Relaxed surfaces of MgCa2C3O9 (P-3c1)

Miller indices refer to the conventional cell with roughly a = 4.9 Å, c = 16.3 Å. A slab's termination, or an adsorbate's site, needn't be the most stable one. Unless it was free, the lattice is the bulk crystal's, which may come from another functional.

A (10-14) slab (24 C, 16 Ca, 8 Mg and 72 O atoms), relaxed in r2SCAN:
120
Lattice="4.8677 0 0 0 23.4513 0 0 0 25.6617" pbc="T T F"
O 4.288 3.88 7.682
O 4.435 11.487 7.661
O 0.58 15.606 7.682
O 0.432 23.213 7.661
O 0.943 7.487 7.88
O 3.925 19.213 7.88
O 1.307 2.871 8.309
C 0.011 2.978 8.34
C 0.055 10.529 8.32
O 3.561 14.597 8.309
C 4.856 14.703 8.34
C 4.812 22.254 8.32
Ca 2.434 0.797 8.372
O 3.68 6.994 8.393
O 1.349 10.361 8.378
Ca 2.434 12.523 8.372
O 1.188 18.719 8.393
O 3.518 22.087 8.378
Ca 2.441 4.945 8.551
C 0.088 6.853 8.57
Mg 2.452 8.633 8.628
Ca 2.427 16.67 8.551
C 4.78 18.579 8.57
Mg 2.416 20.359 8.628
O 4.163 9.724 9.009
O 0.705 21.45 9.009
O 4.211 2.144 9.087
O 0.657 13.87 9.087
O 0.5 5.993 9.452
O 4.368 17.719 9.452
O 1.786 0.605 10.568
O 1.947 8.384 10.574
O 3.081 12.331 10.568
O 2.92 20.11 10.574
O 3.205 4.579 10.755
O 1.662 16.305 10.755
Ca 4.842 1.887 11.331
O 1.155 3.938 11.345
Ca 4.835 9.502 11.283
O 1.136 11.537 11.288
C 2.419 11.537 11.337
Ca 0.026 13.613 11.331
O 3.712 15.664 11.345
Ca 0.032 21.227 11.283
C 2.449 23.263 11.337
O 3.732 23.262 11.288
Mg 0.008 5.677 11.408
C 2.446 7.502 11.375
Mg 4.86 17.402 11.408
C 2.421 19.228 11.375
C 2.431 3.841 11.468
O 3.723 7.405 11.477
C 2.437 15.566 11.468
O 1.145 19.131 11.477
O 1.675 6.767 12.083
O 3.04 10.75 12.134
O 3.193 18.492 12.083
O 1.828 22.475 12.134
O 2.936 2.97 12.266
O 1.932 14.695 12.266
O 4.365 5.326 13.396
O 0.502 17.052 13.396
O 0.606 9.272 13.528
O 4.261 20.998 13.528
O 0.759 1.529 13.579
O 4.109 13.255 13.579
O 3.579 0.891 14.184
C 0.003 4.455 14.193
O 1.289 12.616 14.184
C 4.865 16.181 14.193
C 4.855 0.794 14.287
Mg 2.426 2.619 14.254
O 1.278 4.358 14.317
Ca 2.46 6.408 14.331
C 4.853 8.484 14.325
C 0.012 12.519 14.287
Mg 2.441 14.345 14.254
O 3.589 16.083 14.317
Ca 2.408 18.134 14.331
C 0.015 20.21 14.325
O 3.569 8.485 14.373
Ca 2.401 10.52 14.379
O 1.298 20.211 14.373
Ca 2.466 22.245 14.379
O 4.096 3.717 14.906
O 0.771 15.443 14.906
O 0.647 7.691 15.094
O 4.381 11.637 15.088
O 4.22 19.416 15.094
O 0.486 23.363 15.088
O 1.934 2.303 16.21
O 2.934 14.028 16.21
O 3.091 6.152 16.574
O 1.777 17.877 16.574
O 1.729 10.297 16.653
O 3.139 22.023 16.653
Mg 0.018 11.388 17.034
Mg 4.849 23.114 17.034
C 2.346 1.443 17.092
Ca 4.861 3.351 17.111
C 2.522 13.169 17.092
Ca 0.007 15.077 17.111
O 3.622 1.302 17.269
C 2.423 5.318 17.321
Ca 0 7.499 17.29
C 2.489 9.493 17.342
O 3.783 9.66 17.284
O 1.246 13.028 17.269
C 2.445 17.044 17.321
Ca 0 19.224 17.29
C 2.379 21.219 17.342
O 1.084 21.386 17.284
O 1.127 5.425 17.353
O 3.741 17.151 17.353
O 1.491 0.809 17.782
O 3.377 12.535 17.782
O 3.014 4.416 17.979
O 2.002 8.535 18.001
O 1.854 16.142 17.979
O 2.866 20.26 18.001
